Relaxed structures: V3Ag2SbS6

In V3Ag2SbS6, one S atom in 18 (3-fold site) was replaced by P or Cl. All runs used one cell of 36 atoms, in which the atoms and the lattice relaxed.

V3Ag2SbS6 (P31m), relaxed in r2SCAN:
{"group": "P31m", "cell": {"a": 5.48, "c": 8.12}, "sites": [["Ag", "2b", "1/3", "2/3", 0], ["S", "1a", 0, 0, 0.3272], ["S", "1a", 0, 0, 0.6728], ["S", "2b", "1/3", "2/3", 0.3189], ["S", "2b", "1/3", "2/3", 0.6811], ["Sb", "1a", 0, 0, 0.0001], ["V", "3c", 0, 0.3395, 0.5]]}

V3Ag2SbS6 (started in P31m), relaxed in PBEsol:
{"group": "P-62m", "cell": {"a": 5.389, "c": 8.013}, "sites": [["Ag", "2d", "1/3", "2/3", 0.5], ["S", "2e", 0, 0, 0.1734], ["S", "4h", "1/3", "2/3", 0.1848], ["Sb", "1b", 0, 0, 0.5], ["V", "3f", 0, 0.6591, 0]]}

V3Ag2SbS6 (started in P31m), relaxed in r2SCAN+SOC:
{"group": "P-62m", "cell": {"a": 5.48, "c": 8.115}, "sites": [["Ag", "2d", "1/3", "2/3", 0.5], ["S", "2e", 0, 0, 0.1727], ["S", "4h", "1/3", "2/3", 0.1813], ["Sb", "1b", 0, 0, 0.5], ["V", "3f", 0, 0.6605, 0]]}

V3Ag2SbS6 (started in P31m), relaxed in HSEsol:
{"group": "P-62m", "cell": {"a": 5.365, "c": 8.015}, "sites": [["Ag", "2d", "1/3", "2/3", 0.5], ["S", "2e", 0, 0, 0.173], ["S", "4h", "1/3", "2/3", 0.1818], ["Sb", "1b", 0, 0, 0.5], ["V", "3f", 0, 0.6605, 0]]}

V3Ag2SbS6 (P31m), relaxed in HSE06:
{"group": "P31m", "cell": {"a": 5.418, "c": 8.164}, "sites": [["Ag", "2b", "1/3", "2/3", 0], ["S", "1a", 0, 0, 0.3274], ["S", "1a", 0, 0, 0.6725], ["S", "2b", "1/3", "2/3", 0.3215], ["S", "2b", "1/3", "2/3", 0.6785], ["Sb", "1a", 0, 0, 0.0001], ["V", "3c", 0, 0.3386, 0.5]]}

P substituting for S (3-fold site) in V3Ag2SbS6 (P31m), 1 in 18, relaxed in r2SCAN:
{"group": "R3m", "cell": {"a": 9.506, "c": 24.315}, "sites": [["Ag", "18c", 0, 0.3337, 0.6666], ["P", "3a", 0, 0, 0.1099], ["S", "3a", 0, 0, 0.2224], ["S", "3a", 0, 0, 0.4418], ["S", "3a", 0, 0, 0.5573], ["S", "3a", 0, 0, 0.7752], ["S", "3a", 0, 0, 0.8902], ["S", "18c", 0, 0.3335, 0.7727], ["S", "18c", 0.0005, 0.3327, 0.5606], ["Sb", "3a", 0, 0, 0.0051], ["Sb", "3a", 0, 0, 0.3321], ["Sb", "3a", 0, 0, 0.667], ["V", "9b", 0.2182, 0.4364, 0.8334], ["V", "9b", 0.2206, 0.4412, 0.5], ["V", "9b", 0.2206, 0.4413, 0.1665]]}

P substituting for S (3-fold site) in V3Ag2SbS6 (P31m), 1 in 18, relaxed in PBEsol:
{"group": "R3m", "cell": {"a": 9.347, "c": 23.989}, "sites": [["Ag", "18c", 0.0001, 0.3336, 0.3334], ["P", "3a", 0, 0, 0.8908], ["S", "3a", 0, 0, 0.1094], ["S", "3a", 0, 0, 0.2247], ["S", "3a", 0, 0, 0.4425], ["S", "3a", 0, 0, 0.5582], ["S", "3a", 0, 0, 0.7772], ["S", "18c", 0, 0.333, 0.8951], ["S", "18c", 0.001, 0.3338, 0.1048], ["Sb", "3a", 0, 0, 0.3332], ["Sb", "3a", 0, 0, 0.6677], ["Sb", "3a", 0, 0, 0.9964], ["V", "9b", 0.1027, 0.5514, 0.4998], ["V", "9b", 0.1064, 0.5532, 0.1668], ["V", "9b", 0.1066, 0.5533, 0.8333]]}

P substituting for S (3-fold site) in V3Ag2SbS6 (P31m), 1 in 18, relaxed in r2SCAN+SOC:
{"group": "R3m", "cell": {"a": 9.507, "c": 24.301}, "sites": [["Ag", "18c", 0.0004, 0.3333, 0.9999], ["P", "3a", 0, 0, 0.11], ["S", "3a", 0, 0, 0.2223], ["S", "3a", 0, 0, 0.4418], ["S", "3a", 0, 0, 0.5573], ["S", "3a", 0, 0, 0.7752], ["S", "3a", 0, 0, 0.8903], ["S", "18c", 0.0001, 0.3334, 0.106], ["S", "18c", 0.0006, 0.3328, 0.5606], ["Sb", "3a", 0, 0, 0.0052], ["Sb", "3a", 0, 0, 0.3321], ["Sb", "3a", 0, 0, 0.667], ["V", "9b", 0.2181, 0.4361, 0.8334], ["V", "9b", 0.2206, 0.4413, 0.1665], ["V", "9b", 0.2207, 0.4413, 0.5]]}

P substituting for S (3-fold site) in V3Ag2SbS6 (P31m), 1 in 18, relaxed in HSEsol:
{"group": "R3m", "cell": {"a": 9.304, "c": 24.009}, "sites": [["Ag", "18c", 0.0003, 0.3335, 0.9999], ["P", "3a", 0, 0, 0.1103], ["S", "3a", 0, 0, 0.2219], ["S", "3a", 0, 0, 0.4413], ["S", "3a", 0, 0, 0.5578], ["S", "3a", 0, 0, 0.7753], ["S", "3a", 0, 0, 0.8906], ["S", "18c", 0.0005, 0.3336, 0.1058], ["S", "18c", 0.0006, 0.3323, 0.5609], ["Sb", "3a", 0, 0, 0.0045], ["Sb", "3a", 0, 0, 0.3316], ["Sb", "3a", 0, 0, 0.6674], ["V", "9b", 0.2171, 0.4341, 0.8334], ["V", "9b", 0.2207, 0.4414, 0.5], ["V", "9b", 0.2213, 0.4426, 0.1665]]}

P substituting for S (3-fold site) in V3Ag2SbS6 (P31m), 1 in 18, relaxed in HSE06:
{"group": "R3m", "cell": {"a": 9.365, "c": 24.798}, "sites": [["Ag", "18c", 0.0005, 0.3345, 0.6665], ["P", "3a", 0, 0, 0.1113], ["S", "3a", 0, 0, 0.2208], ["S", "3a", 0, 0, 0.4399], ["S", "3a", 0, 0, 0.559], ["S", "3a", 0, 0, 0.7751], ["S", "3a", 0, 0, 0.8903], ["S", "18c", 0.0001, 0.3319, 0.4408], ["S", "18c", 0.0011, 0.3315, 0.5591], ["Sb", "3a", 0, 0, 0.0075], ["Sb", "3a", 0, 0, 0.33], ["Sb", "3a", 0, 0, 0.6692], ["V", "9b", 0.215, 0.43, 0.8333], ["V", "9b", 0.2168, 0.1084, 0.4998], ["V", "9b", 0.2217, 0.4434, 0.4998]]}

Cl substituting for S (3-fold site) in V3Ag2SbS6 (P31m), 1 in 18, relaxed in r2SCAN:
{"group": "R3m", "cell": {"a": 9.472, "c": 24.604}, "sites": [["Ag", "18c", 0.0005, 0.3349, 0.9998], ["Cl", "3a", 0, 0, 0.8921], ["S", "3a", 0, 0, 0.11], ["S", "3a", 0, 0, 0.2239], ["S", "3a", 0, 0, 0.4424], ["S", "3a", 0, 0, 0.5571], ["S", "3a", 0, 0, 0.7751], ["S", "18c", 0.0001, 0.3328, 0.893], ["S", "18c", 0.0002, 0.3338, 0.773], ["Sb", "3a", 0, 0, 0.0087], ["Sb", "3a", 0, 0, 0.3334], ["Sb", "3a", 0, 0, 0.6656], ["V", "9b", 0.1052, 0.5526, 0.4987], ["V", "9b", 0.1054, 0.5527, 0.8336], ["V", "9b", 0.106, 0.553, 0.1664]]}

Cl substituting for S (3-fold site) in V3Ag2SbS6 (P31m), 1 in 18, relaxed in PBEsol:
{"group": "R3m", "cell": {"a": 9.317, "c": 24.225}, "sites": [["Ag", "18c", 0.0003, 0.3342, 0.9999], ["Cl", "3a", 0, 0, 0.892], ["S", "3a", 0, 0, 0.1098], ["S", "3a", 0, 0, 0.2242], ["S", "3a", 0, 0, 0.4421], ["S", "3a", 0, 0, 0.5574], ["S", "3a", 0, 0, 0.7747], ["S", "18c", 0.0001, 0.333, 0.8944], ["S", "18c", 0.0002, 0.3331, 0.1051], ["Sb", "3a", 0, 0, 0.0074], ["Sb", "3a", 0, 0, 0.3334], ["Sb", "3a", 0, 0, 0.6656], ["V", "9b", 0.1048, 0.5524, 0.8335], ["V", "9b", 0.1052, 0.5526, 0.1664], ["V", "9b", 0.1053, 0.5526, 0.499]]}

Cl substituting for S (3-fold site) in V3Ag2SbS6 (P31m), 1 in 18, relaxed in r2SCAN+SOC:
{"group": "R3m", "cell": {"a": 9.476, "c": 24.57}, "sites": [["Ag", "18c", 0.0014, 0.3337, 0.3335], ["Cl", "3a", 0, 0, 0.1079], ["S", "3a", 0, 0, 0.2248], ["S", "3a", 0, 0, 0.4429], ["S", "3a", 0, 0, 0.5576], ["S", "3a", 0, 0, 0.7761], ["S", "3a", 0, 0, 0.8899], ["S", "18c", 0.0005, 0.3335, 0.5604], ["S", "18c", 0.0005, 0.3338, 0.7735], ["Sb", "3a", 0, 0, 0.3344], ["Sb", "3a", 0, 0, 0.6666], ["Sb", "3a", 0, 0, 0.9913], ["V", "9b", 0.2193, 0.4385, 0.8346], ["V", "9b", 0.2194, 0.4387, 0.4997], ["V", "9b", 0.2197, 0.4393, 0.1669]]}

Cl substituting for S (3-fold site) in V3Ag2SbS6 (P31m), 1 in 18, relaxed in HSEsol:
{"group": "R3m", "cell": {"a": 9.268, "c": 24.342}, "sites": [["Ag", "18c", 0.0004, 0.3347, 0.9998], ["Cl", "3a", 0, 0, 0.8919], ["S", "3a", 0, 0, 0.1099], ["S", "3a", 0, 0, 0.2242], ["S", "3a", 0, 0, 0.4422], ["S", "3a", 0, 0, 0.5573], ["S", "3a", 0, 0, 0.7748], ["S", "18c", 0.0001, 0.3328, 0.8931], ["S", "18c", 0.0002, 0.3339, 0.773], ["Sb", "3a", 0, 0, 0.0086], ["Sb", "3a", 0, 0, 0.3334], ["Sb", "3a", 0, 0, 0.6656], ["V", "9b", 0.1058, 0.5529, 0.8337], ["V", "9b", 0.1059, 0.553, 0.4987], ["V", "9b", 0.1064, 0.5532, 0.1664]]}

Cl substituting for S (3-fold site) in V3Ag2SbS6 (P31m), 1 in 18, relaxed in HSE06:
{"group": "R3m", "cell": {"a": 9.363, "c": 24.793}, "sites": [["Ag", "18c", 0.0003, 0.3343, 0.9998], ["Cl", "3a", 0, 0, 0.8917], ["S", "3a", 0, 0, 0.1101], ["S", "3a", 0, 0, 0.2239], ["S", "3a", 0, 0, 0.4424], ["S", "3a", 0, 0, 0.5572], ["S", "3a", 0, 0, 0.7751], ["S", "18c", 0.0001, 0.334, 0.774], ["S", "18c", 0.0005, 0.3338, 0.5587], ["Sb", "3a", 0, 0, 0.0096], ["Sb", "3a", 0, 0, 0.3333], ["Sb", "3a", 0, 0, 0.6656], ["V", "9b", 0.1057, 0.5529, 0.4986], ["V", "9b", 0.1063, 0.5531, 0.8336], ["V", "9b", 0.1072, 0.5536, 0.1664]]}
